Relaxed structures from a DFT study of HfCl4 adsorbed on Si(100)-(2×1), with one Cl on each dimer atom

They can include metastable forms and reference structures, such as a clean host or a free molecule. Learned potentials proposed many of the starting structures, and made any amorphous part.

A slab (Cl12H16HfSi56), relaxed in r2SCAN+rVV10 with the first 32 atoms held:
85
Lattice="10.8715 0 0 0 10.8715 0 0 0 32" pbc="T T F"
H 0.805 0.805 5.004
H 6.24 0.804 5
H 1.913 1.913 5.004
H 7.35 1.914 5
H 3.523 3.523 5.004
H 8.958 3.522 5
H 4.63 4.63 5.004
H 10.068 4.632 5
H 0.804 6.24 5
H 6.241 6.241 5.004
H 7.348 7.348 5.004
H 1.914 7.35 5
H 3.522 8.958 5
H 8.959 8.959 5.004
H 4.632 10.068 5
H 10.066 10.066 5.004
Si 0 0 5.927
Si 5.436 0 5.927
Si 2.718 2.718 5.927
Si 8.154 2.718 5.927
Si 0 5.436 5.927
Si 5.436 5.436 5.927
Si 2.718 8.154 5.927
Si 8.154 8.154 5.927
Si 4.077 1.359 7.286
Si 9.513 1.359 7.286
Si 1.359 4.077 7.286
Si 6.795 4.077 7.286
Si 4.077 6.795 7.286
Si 9.513 6.795 7.286
Si 1.359 9.513 7.286
Si 6.795 9.513 7.286
Si 8.132 0.022 8.643
Si 5.457 2.697 8.643
Si 10.85 2.74 8.643
Si 8.176 5.414 8.642
Si 2.696 5.458 8.643
Si 0.022 8.132 8.642
Si 5.414 8.176 8.643
Si 2.74 10.85 8.642
Si 1.362 1.36 9.921
Si 4.077 4.077 9.924
Si 6.794 6.793 9.921
Si 9.514 9.512 9.921
Si 6.794 1.361 10.076
Si 9.513 4.079 10.077
Si 1.359 6.795 10.078
Si 4.076 9.513 10.077
Si 0.004 0 11.24
Si 2.719 2.718 11.246
Si 5.436 5.436 11.246
Si 8.155 8.151 11.24
Si 5.434 0.003 11.473
Si 8.152 2.721 11.473
Si 0 5.437 11.476
Si 2.717 8.155 11.476
Si 9.582 1.297 12.715
Si 4.011 1.426 12.729
Si 1.425 4.013 12.726
Si 6.729 4.144 12.729
Si 4.142 6.73 12.726
Si 9.446 6.861 12.727
Si 6.858 9.444 12.715
Si 1.293 9.581 12.727
Si 2.213 0.506 13.942
Si 0.501 2.216 13.938
Si 4.933 3.222 13.945
Si 3.221 4.934 13.94
Si 7.649 5.942 13.943
Si 5.939 7.654 13.938
Si 10.367 8.659 13.94
Si 8.656 10.37 13.916
Cl 8.105 0.052 15.829
Cl 2.707 0.011 15.878
Cl 5.427 2.729 15.881
Cl 10.865 2.714 15.869
Cl 2.722 5.433 15.874
Cl 8.143 5.45 15.879
Cl 5.442 8.162 15.869
Cl 10.859 8.167 15.875
Cl 10.817 0.039 18.526
Cl 8.123 8.241 18.537
Cl 7.181 1.02 19.032
Hf 8.784 10.272 19.397
Cl 9.036 10.031 21.668

A slab (Cl12H16HfSi56), relaxed in r2SCAN+rVV10 with the first 32 atoms held:
85
Lattice="10.8715 0 0 0 10.8715 0 0 0 32" pbc="T T F"
H 0.805 0.805 5.004
H 6.24 0.804 5
H 1.913 1.913 5.004
H 7.35 1.914 5
H 3.523 3.523 5.004
H 8.958 3.522 5
H 4.63 4.63 5.004
H 10.068 4.632 5
H 0.804 6.24 5
H 6.241 6.241 5.004
H 7.348 7.348 5.004
H 1.914 7.35 5
H 3.522 8.958 5
H 8.959 8.959 5.004
H 4.632 10.068 5
H 10.066 10.066 5.004
Si 0 0 5.927
Si 5.436 0 5.927
Si 2.718 2.718 5.927
Si 8.154 2.718 5.927
Si 0 5.436 5.927
Si 5.436 5.436 5.927
Si 2.718 8.154 5.927
Si 8.154 8.154 5.927
Si 4.077 1.359 7.286
Si 9.513 1.359 7.286
Si 1.359 4.077 7.286
Si 6.795 4.077 7.286
Si 4.077 6.795 7.286
Si 9.513 6.795 7.286
Si 1.359 9.513 7.286
Si 6.795 9.513 7.286
Si 8.132 0.022 8.644
Si 5.458 2.696 8.643
Si 10.85 2.74 8.644
Si 8.176 5.414 8.642
Si 2.696 5.458 8.643
Si 0.021 8.133 8.643
Si 5.414 8.176 8.644
Si 2.74 10.85 8.642
Si 1.359 1.357 9.923
Si 4.078 4.077 9.922
Si 6.798 6.796 9.921
Si 9.513 9.514 9.925
Si 6.794 1.36 10.079
Si 9.511 4.077 10.078
Si 1.359 6.796 10.077
Si 4.077 9.515 10.078
Si 0.001 0 11.249
Si 2.719 2.716 11.242
Si 5.44 5.435 11.241
Si 8.154 8.155 11.247
Si 5.435 0.002 11.477
Si 8.153 2.719 11.477
Si 10.869 5.439 11.473
Si 2.716 8.158 11.474
Si 9.578 1.294 12.727
Si 4.01 1.425 12.73
Si 1.421 4.009 12.716
Si 6.728 4.144 12.729
Si 4.147 6.733 12.714
Si 9.447 6.862 12.729
Si 6.86 9.447 12.727
Si 1.294 9.579 12.733
Si 2.213 0.507 13.946
Si 0.502 2.219 13.94
Si 4.929 3.225 13.943
Si 3.22 4.936 13.914
Si 7.65 5.941 13.943
Si 5.937 7.651 13.94
Si 10.367 8.658 13.947
Si 8.656 10.37 13.942
Cl 2.675 5.492 15.828
Cl 2.703 0.024 15.886
Cl 8.153 0 15.874
Cl 0.01 2.726 15.872
Cl 5.409 2.738 15.883
Cl 8.152 5.443 15.876
Cl 5.425 8.149 15.871
Cl 10.861 8.164 15.883
Cl 5.503 5.45 18.511
Cl 2.593 3.028 18.643
Cl 1.981 6.774 18.972
Hf 3.428 5.031 19.413
Cl 3.664 4.872 21.694

A slab (Cl12H16HfSi56), relaxed in r2SCAN+rVV10 with the first 32 atoms held:
85
Lattice="10.8715 0 0 0 10.8715 0 0 0 32" pbc="T T F"
H 0.805 0.805 5.004
H 6.24 0.804 5
H 1.913 1.913 5.004
H 7.35 1.914 5
H 3.523 3.523 5.004
H 8.958 3.522 5
H 4.63 4.63 5.004
H 10.068 4.632 5
H 0.804 6.24 5
H 6.241 6.241 5.004
H 7.348 7.348 5.004
H 1.914 7.35 5
H 3.522 8.958 5
H 8.959 8.959 5.004
H 4.632 10.068 5
H 10.066 10.066 5.004
Si 0 0 5.927
Si 5.436 0 5.927
Si 2.718 2.718 5.927
Si 8.154 2.718 5.927
Si 0 5.436 5.927
Si 5.436 5.436 5.927
Si 2.718 8.154 5.927
Si 8.154 8.154 5.927
Si 4.077 1.359 7.286
Si 9.513 1.359 7.286
Si 1.359 4.077 7.286
Si 6.795 4.077 7.286
Si 4.077 6.795 7.286
Si 9.513 6.795 7.286
Si 1.359 9.513 7.286
Si 6.795 9.513 7.286
Si 8.133 0.021 8.643
Si 5.457 2.697 8.643
Si 10.85 2.74 8.641
Si 8.176 5.414 8.643
Si 2.696 5.458 8.643
Si 0.022 8.132 8.643
Si 5.414 8.176 8.641
Si 2.74 10.85 8.643
Si 1.357 1.359 9.921
Si 4.076 4.078 9.922
Si 6.795 6.797 9.921
Si 9.513 9.512 9.924
Si 6.795 1.359 10.076
Si 9.515 4.077 10.076
Si 1.359 6.795 10.079
Si 4.077 9.511 10.076
Si 0.001 0 11.246
Si 2.714 2.72 11.242
Si 5.435 5.44 11.241
Si 8.154 8.153 11.246
Si 8.157 2.716 11.471
Si 0.001 5.435 11.476
Si 2.719 8.153 11.476
Si 5.438 10.868 11.471
Si 9.579 1.293 12.726
Si 4.008 1.419 12.714
Si 1.425 4.011 12.729
Si 6.735 4.146 12.714
Si 4.143 6.729 12.729
Si 9.447 6.859 12.727
Si 6.861 9.446 12.726
Si 1.295 9.579 12.727
Si 2.216 0.505 13.94
Si 0.503 2.214 13.942
Si 4.936 3.218 13.909
Si 3.226 4.928 13.94
Si 7.649 5.938 13.94
Si 5.94 7.651 13.942
Si 10.37 8.656 13.938
Si 8.659 10.367 13.939
Cl 5.459 2.695 15.835
Cl 2.726 0.02 15.874
Cl 0 2.707 15.876
Cl 2.756 5.398 15.887
Cl 8.134 5.428 15.874
Cl 5.447 8.153 15.876
Cl 10.87 8.156 15.872
Cl 8.165 10.86 15.875
Cl 5.427 0.057 18.486
Cl 8.085 2.726 18.491
Cl 4.502 3.635 19.285
Hf 6.127 2.017 19.475
Cl 6.521 1.621 21.704

A slab (Cl12H16HfSi56), relaxed in r2SCAN+rVV10 with the first 32 atoms held:
85
Lattice="10.8715 0 0 0 10.8715 0 0 0 32" pbc="T T F"
H 0.805 0.805 5.004
H 6.24 0.804 5
H 1.913 1.913 5.004
H 7.35 1.914 5
H 3.523 3.523 5.004
H 8.958 3.522 5
H 4.63 4.63 5.004
H 10.068 4.632 5
H 0.804 6.24 5
H 6.241 6.241 5.004
H 7.348 7.348 5.004
H 1.914 7.35 5
H 3.522 8.958 5
H 8.959 8.959 5.004
H 4.632 10.068 5
H 10.066 10.066 5.004
Si 0 0 5.927
Si 5.436 0 5.927
Si 2.718 2.718 5.927
Si 8.154 2.718 5.927
Si 0 5.436 5.927
Si 5.436 5.436 5.927
Si 2.718 8.154 5.927
Si 8.154 8.154 5.927
Si 4.077 1.359 7.286
Si 9.513 1.359 7.286
Si 1.359 4.077 7.286
Si 6.795 4.077 7.286
Si 4.077 6.795 7.286
Si 9.513 6.795 7.286
Si 1.359 9.513 7.286
Si 6.795 9.513 7.286
Si 8.132 0.022 8.642
Si 5.458 2.696 8.643
Si 10.849 2.74 8.642
Si 8.175 5.415 8.643
Si 2.696 5.458 8.642
Si 0.022 8.132 8.643
Si 5.415 8.175 8.643
Si 2.74 10.85 8.643
Si 1.359 1.36 9.921
Si 4.078 4.08 9.921
Si 6.795 6.795 9.924
Si 9.51 9.512 9.921
Si 6.796 1.359 10.077
Si 9.513 4.077 10.078
Si 1.359 6.794 10.077
Si 4.078 9.512 10.077
Si 10.869 0.001 11.241
Si 2.717 2.721 11.241
Si 5.436 5.437 11.246
Si 8.153 8.154 11.247
Si 8.155 2.718 11.476
Si 0 5.436 11.476
Si 2.72 8.152 11.473
Si 5.438 10.87 11.473
Si 9.579 1.292 12.726
Si 4.014 1.429 12.716
Si 1.426 4.011 12.726
Si 6.73 4.143 12.726
Si 4.143 6.729 12.729
Si 9.447 6.86 12.726
Si 6.861 9.447 12.729
Si 1.29 9.576 12.716
Si 2.215 0.503 13.917
Si 0.504 2.214 13.939
Si 4.933 3.22 13.939
Si 3.223 4.932 13.942
Si 7.651 5.94 13.941
Si 5.939 7.651 13.945
Si 10.37 8.657 13.939
Si 8.658 10.368 13.942
Cl 2.766 10.825 15.832
Cl 0.009 2.709 15.874
Cl 5.43 2.712 15.87
Cl 2.727 5.427 15.877
Cl 8.149 5.441 15.874
Cl 5.444 8.146 15.88
Cl 0.006 8.161 15.87
Cl 8.165 10.863 15.878
Cl 2.74 2.674 18.525
Cl 0.068 10.852 18.532
Cl 3.715 9.911 19.049
Hf 2.095 0.644 19.401
Cl 1.839 0.905 21.67
